Relaxed structures: F-43m GaP(110) on P42/m PdS(101)

3 cells of GaP(110) on 1 of PdS(101), with [1-1-2] along [010]; the film is strained by −1.9% and −3.1% in the plane and +1.6% along its normal. The learned potential PET-MAD placed the film on the substrate, for up to three pairs of terminations. DFT then relaxed up to 6 Å on each side of the interface, with the rest of the substrate held and the rest of the film rigid, and the same atoms of each slab alone.

The interface (30 Ga, 30 P, 40 Pd and 40 S atoms), relaxed in r2SCAN+rVV10:
140
Lattice="6.4478 0 0 0 9.2379 0 0 0 56" pbc="T T F"
S 1.896 0.77 7.021
S 1.381 5.468 7.058
Pd 1.665 7.708 7.077
Pd 0.052 1.607 8.105
Pd 3.033 4.193 8.085
S 5.175 7.109 8.725
S 4.441 2.472 8.812
Pd 3.271 0.489 8.919
Pd 6.396 5.137 8.887
S 1.225 3.232 9.146
S 2.019 7.823 9.268
Pd 3.462 6.207 10.101
Pd 6.432 8.526 10.15
S 4.454 0.266 10.915
S 5.219 4.881 10.882
Pd 4.763 2.59 11.135
Pd 1.666 2.892 11.422
S 1.991 5.206 11.643
S 1.25 0.599 11.654
Pd 0 6.159 12.43
Pd 3.022 8.502 12.465
S 5.201 2.306 13.415
S 4.464 6.93 13.42
Pd 0 0.355 13.585
Pd 3.224 4.974 13.585
S 1.984 3.019 13.749
S 1.247 7.643 13.754
Pd 3.426 1.447 14.704
Pd 0 3.79 14.739
S 5.201 0.136 15.53
S 4.464 4.76 15.535
Pd 4.787 7.084 15.749
Pd 1.661 7.366 16.038
S 1.984 0.452 16.252
S 1.247 5.075 16.256
Pd 0 1.421 17.048
Pd 3.022 3.765 17.082
S 4.464 2.192 18.038
S 5.201 6.807 18.033
Pd 3.224 0.237 18.202
Pd 0 4.856 18.202
S 1.247 2.905 18.371
S 1.984 7.52 18.366
Pd 3.426 5.947 19.322
Pd 0 8.29 19.356
S 5.201 4.637 20.148
S 4.464 0.022 20.152
Pd 4.787 2.346 20.366
Pd 1.661 2.628 20.655
S 1.247 0.338 20.874
S 1.984 4.952 20.869
Pd 0 5.922 21.665
Pd 3.022 8.265 21.7
S 5.201 2.069 22.65
S 4.464 6.693 22.655
Pd 0 0.118 22.819
Pd 3.224 4.737 22.819
S 1.984 2.782 22.984
S 1.247 7.406 22.989
Pd 3.426 1.21 23.939
Pd 0 3.553 23.974
S 5.191 9.124 24.743
S 4.468 4.52 24.766
Pd 4.77 6.853 24.971
Pd 1.613 7.144 25.311
S 1.965 0.21 25.495
S 1.263 4.856 25.452
Pd 6.434 1.219 26.208
Pd 2.986 3.501 26.253
S 4.382 1.863 27.108
S 5.157 6.592 27.239
Pd 0.055 4.642 27.388
Pd 3.089 9.196 27.487
S 1.243 2.654 27.599
S 1.842 7.264 27.753
Pd 3.401 5.707 28.587
Pd 6.301 7.943 28.848
S 5.163 4.33 29.178
Pd 4.618 2.111 29.405
S 4.305 8.994 29.494
P 0.886 8.658 30.89
P 2.942 5.642 31.004
Ga 3.084 7.953 31.199
Ga 0.784 1.595 31.538
P 5.174 2.525 31.544
Ga 5.049 4.828 31.486
Ga 2 4.904 33.039
Ga 6.346 8.017 33.027
P 2.005 2.563 33.223
P 6.297 5.706 33.199
P 4.104 8.627 33.201
Ga 4.117 1.669 33.368
Ga 5.222 4.899 35.132
P 3.017 5.582 35.089
P 0.893 8.703 35.081
Ga 0.928 1.781 35.16
P 5.213 2.568 35.194
Ga 3.069 7.893 35.152
Ga 4.154 1.783 37.088
P 1.975 2.544 37.089
Ga 2.005 4.862 37.088
P 6.273 5.623 37.089
Ga 6.303 7.942 37.088
P 4.124 8.702 37.089
Ga 0.93 1.783 39.041
P 5.199 2.544 39.041
Ga 5.229 4.862 39.041
P 3.049 5.623 39.041
Ga 3.079 7.942 39.041
P 0.9 8.702 39.041
Ga 4.154 1.783 40.993
P 1.975 2.544 40.993
Ga 2.005 4.862 40.993
P 6.273 5.623 40.993
Ga 6.303 7.942 40.993
P 4.124 8.702 40.993
Ga 0.93 1.783 42.945
P 5.199 2.544 42.945
Ga 5.229 4.862 42.945
P 3.049 5.623 42.945
Ga 3.079 7.942 42.945
P 0.9 8.702 42.945
Ga 4.14 1.77 44.867
P 1.954 2.528 44.914
Ga 1.991 4.849 44.867
P 6.253 5.607 44.914
Ga 6.289 7.928 44.867
P 4.103 8.686 44.914
P 5.195 2.54 46.815
P 3.046 5.62 46.815
P 0.897 8.699 46.815
Ga 0.933 1.784 46.926
Ga 5.232 4.863 46.926
Ga 3.083 7.942 46.926
Ga 3.84 1.559 48.406
Ga 1.691 4.638 48.406
Ga 5.99 7.718 48.406
P 1.825 2.438 49.029
P 6.123 5.518 49.029
P 3.974 8.597 49.029

The strained slab of F-43m GaP(110) alone (30 Ga and 30 P atoms), relaxed in r2SCAN+rVV10:
60
Lattice="6.4478 0 0 0 9.2379 0 0 0 32" pbc="T T F"
P 5.046 2.404 6.988
P 2.896 5.483 6.989
P 0.747 8.563 6.988
Ga 0.613 1.525 7.608
Ga 4.911 4.605 7.608
Ga 2.762 7.683 7.608
Ga 4.154 1.75 9.088
Ga 2.004 4.83 9.088
Ga 6.303 7.909 9.088
P 1.967 2.505 9.197
P 6.265 5.584 9.197
P 4.116 8.663 9.197
Ga 0.913 1.741 11.148
P 5.174 2.496 11.101
Ga 5.212 4.82 11.148
P 3.024 5.575 11.101
Ga 3.062 7.899 11.148
P 0.875 8.655 11.101
Ga 4.148 1.755 13.071
P 1.969 2.516 13.071
Ga 1.999 4.835 13.071
P 6.267 5.595 13.071
Ga 6.297 7.914 13.071
P 4.118 8.675 13.071
Ga 0.924 1.755 15.023
P 5.192 2.516 15.023
Ga 5.223 4.835 15.023
P 3.043 5.595 15.023
Ga 3.073 7.914 15.023
P 0.894 8.675 15.023
Ga 4.148 1.755 16.975
P 1.969 2.516 16.976
Ga 1.999 4.835 16.975
P 6.267 5.595 16.976
Ga 6.297 7.914 16.975
P 4.118 8.675 16.976
Ga 0.924 1.755 18.928
P 5.192 2.516 18.928
Ga 5.223 4.835 18.928
P 3.043 5.595 18.928
Ga 3.073 7.914 18.928
P 0.894 8.675 18.928
Ga 4.134 1.742 20.849
Ga 1.985 4.821 20.849
Ga 6.283 7.901 20.849
P 1.948 2.5 20.896
P 6.246 5.579 20.896
P 4.097 8.659 20.896
P 5.189 2.513 22.798
P 3.04 5.592 22.798
P 0.891 8.671 22.798
Ga 0.927 1.756 22.909
Ga 5.226 4.835 22.909
Ga 3.076 7.915 22.909
Ga 3.834 1.531 24.388
Ga 1.685 4.611 24.388
Ga 5.984 7.69 24.388
P 1.819 2.411 25.012
P 6.117 5.49 25.012
P 3.968 8.569 25.012

The interface (30 Ga, 30 P, 40 Pd and 40 S atoms), relaxed in r2SCAN+rVV10:
140
Lattice="6.4478 0 0 0 9.2379 0 0 0 56" pbc="T T F"
S 4.444 3.165 6.741
S 1.29 2.701 6.933
Pd 2.683 4.345 7.676
Pd 3.212 1.662 8.061
Pd 6.192 4.043 8.059
S 5.13 0.499 8.728
S 4.391 5.277 8.921
Pd 4.626 7.566 9.174
Pd 1.608 7.619 9.423
S 1.228 5.336 9.454
S 1.868 0.654 9.591
Pd 6.355 1.709 10.306
Pd 2.976 4.091 10.47
S 4.401 2.461 11.348
S 5.215 7.052 11.351
Pd 3.186 0.486 11.516
Pd 6.428 5.062 11.475
S 1.209 3.124 11.685
S 1.985 7.767 11.715
Pd 3.426 6.184 12.623
Pd 0 8.527 12.658
S 5.201 4.874 13.449
S 4.464 0.26 13.454
Pd 4.787 2.583 13.667
Pd 1.661 2.865 13.957
S 1.247 0.575 14.175
S 1.984 5.189 14.17
Pd 0 6.159 14.966
Pd 3.022 8.502 15.001
S 5.201 2.306 15.951
S 4.464 6.93 15.956
Pd 0 0.355 16.121
Pd 3.224 4.974 16.121
S 1.984 3.019 16.285
S 1.247 7.643 16.29
Pd 3.426 1.447 17.24
Pd 0 3.79 17.275
S 5.201 0.136 18.066
S 4.464 4.76 18.071
Pd 4.787 7.084 18.285
Pd 1.661 7.366 18.574
S 1.984 0.452 18.788
S 1.247 5.075 18.792
Pd 0 1.421 19.584
Pd 3.022 3.765 19.619
S 4.464 2.192 20.574
S 5.201 6.807 20.569
Pd 3.224 0.237 20.738
Pd 0 4.856 20.738
S 1.247 2.905 20.907
S 1.984 7.52 20.902
Pd 3.426 5.947 21.858
Pd 0 8.29 21.892
S 4.464 0.022 22.689
S 5.201 4.637 22.684
Pd 4.787 2.346 22.902
Pd 1.661 2.628 23.191
S 1.247 0.338 23.41
S 1.984 4.952 23.405
Pd 0 5.922 24.201
Pd 3.022 8.265 24.236
S 5.17 2.034 25.191
S 4.454 6.682 25.177
Pd 3.227 4.718 25.339
Pd 6.442 0.112 25.358
S 1.998 2.729 25.525
S 1.246 7.43 25.494
Pd 3.423 1.126 26.533
Pd 0.01 3.501 26.484
S 4.496 4.489 27.264
S 5.224 9.062 27.312
Pd 4.844 6.771 27.484
Pd 1.64 7.109 27.706
S 1.221 4.89 27.947
S 2.068 0.065 28.161
Pd 2.978 3.52 28.69
Pd 0.076 1.142 28.75
Pd 5.943 5.223 29.487
S 4.49 1.916 29.584
S 1.197 2.792 30.048
P 4.187 5.311 31.175
P 6.361 8.418 31.22
Ga 4.414 3.037 31.546
P 2.243 2.078 31.724
Ga 6.372 6.156 31.692
Ga 1.98 9.044 31.845
Ga 3.439 5.96 33.335
Ga 5.561 9.085 33.345
P 1.203 5.261 33.427
P 5.422 2.168 33.465
P 3.378 8.273 33.485
Ga 1.122 2.953 33.561
P 2.242 2.141 35.432
Ga 4.414 2.92 35.422
P 4.404 5.235 35.372
Ga 0.148 5.999 35.397
P 0.082 8.323 35.372
Ga 2.272 9.053 35.418
P 5.475 2.148 37.355
Ga 1.206 2.908 37.355
P 1.176 5.227 37.355
Ga 3.356 5.988 37.355
P 3.326 8.306 37.355
Ga 5.505 9.067 37.355
P 2.251 2.148 39.308
Ga 4.43 2.908 39.307
P 4.4 5.227 39.308
Ga 0.132 5.988 39.307
P 0.102 8.306 39.308
Ga 2.281 9.067 39.307
P 5.475 2.148 41.26
Ga 1.206 2.908 41.26
P 1.176 5.227 41.26
Ga 3.356 5.988 41.26
P 3.326 8.306 41.26
Ga 5.505 9.067 41.26
P 2.251 2.148 43.212
Ga 4.43 2.908 43.212
P 4.4 5.227 43.212
Ga 0.132 5.988 43.212
P 0.102 8.306 43.212
Ga 2.281 9.067 43.212
Ga 1.192 2.922 45.133
Ga 3.342 6.001 45.133
Ga 5.491 9.08 45.133
P 5.454 2.164 45.181
P 1.156 5.243 45.181
P 3.305 8.322 45.181
P 2.248 2.151 47.082
P 4.397 5.23 47.082
P 0.098 8.31 47.082
Ga 4.433 2.908 47.193
Ga 0.135 5.987 47.193
Ga 2.284 9.066 47.193
Ga 5.191 0.053 48.673
Ga 0.893 3.133 48.673
Ga 3.042 6.212 48.673
P 5.325 2.253 49.296
P 1.026 5.332 49.296
P 3.176 8.412 49.296
